Relaxed surfaces of SSbI (P-3m1)

Miller indices refer to the conventional cell with roughly a = 4.0 Å, c = 13.0 Å. A slab's termination, or an adsorbate's site, needn't be the most stable one. Unless it was free, the lattice is the bulk crystal's, which may come from another functional.

A (01-11) slab (10 I, 10 S and 10 Sb atoms), relaxed in r2SCAN+D4 with the first 12 atoms held:
30
Lattice="4.0456 0 0 -2.0228 13.6522 0 0 0 29.8091" pbc="T T F"
I 0 9.246 12.203
S 2.023 12.875 12.448
Sb 2.023 3.539 12.51
Sb 0 11.911 13.912
S 0 2.575 13.975
I 2.023 6.205 14.219
I 2.023 10.145 15.59
S 2.023 0.122 15.834
Sb 0 4.439 15.897
Sb 2.023 12.81 17.299
S 2.023 3.475 17.361
I 0 7.104 17.606
I 2.023 3.765 7.182
Sb 0 12.364 7.227
S 0 0.355 7.279
I 2.023 9.825 7.599
Sb 0 2.561 9.117
S 0 12.481 9.682
I 0 5.213 10.616
Sb 2.023 11.037 10.565
S 2.023 1.749 10.768
S 0 0.949 19.041
Sb 2.023 5.312 19.244
I 0 11.136 19.193
S 0 3.869 20.127
Sb 2.023 0.136 20.692
I 2.023 6.524 22.21
S 2.023 2.342 22.53
Sb 0 3.986 22.582
I 2.023 12.585 22.627

A (0001) slab (2 I, 2 S and 2 Sb atoms), relaxed in r2SCAN+D4:
6
Lattice="4.0456 0 0 -2.0228 3.5036 0 0 0 24.6264" pbc="T T F"
S 0 2.336 7.15
Sb 0 0 8.46
I 2.023 1.168 10.6
I 0 2.336 14.027
Sb 0 0 16.167
S 2.023 1.168 17.476

A (10-10) slab (10 I, 10 S and 10 Sb atoms), relaxed in r2SCAN+D4 with the first 16 atoms held:
30
Lattice="4.0456 0 0 0 13.195 0 0 0 31.7979" pbc="T T F"
S 0 1.424 11.811
I 0 8.326 11.811
I 2.023 4.869 12.979
S 2.023 11.771 12.979
Sb 0 2.732 14.147
Sb 0 10.463 14.147
S 2.023 1.424 15.315
I 2.023 8.326 15.315
I 0 4.869 16.483
S 0 11.771 16.483
Sb 2.023 2.732 17.651
Sb 2.023 10.463 17.651
S 0 1.424 18.819
I 0 8.326 18.819
I 2.023 4.869 19.986
S 2.023 11.771 19.986
I 2.023 10.231 7.434
Sb 0 12.723 7.849
S 2.023 1.109 8.374
I 0 4.495 9.074
S 0 12.069 10.213
Sb 2.023 2.749 10.593
Sb 2.023 10.466 10.693
Sb 0 2.729 21.105
Sb 0 10.446 21.205
S 2.023 1.126 21.585
I 2.023 8.7 22.724
S 0 12.086 23.424
Sb 2.023 0.472 23.949
I 0 2.964 24.364
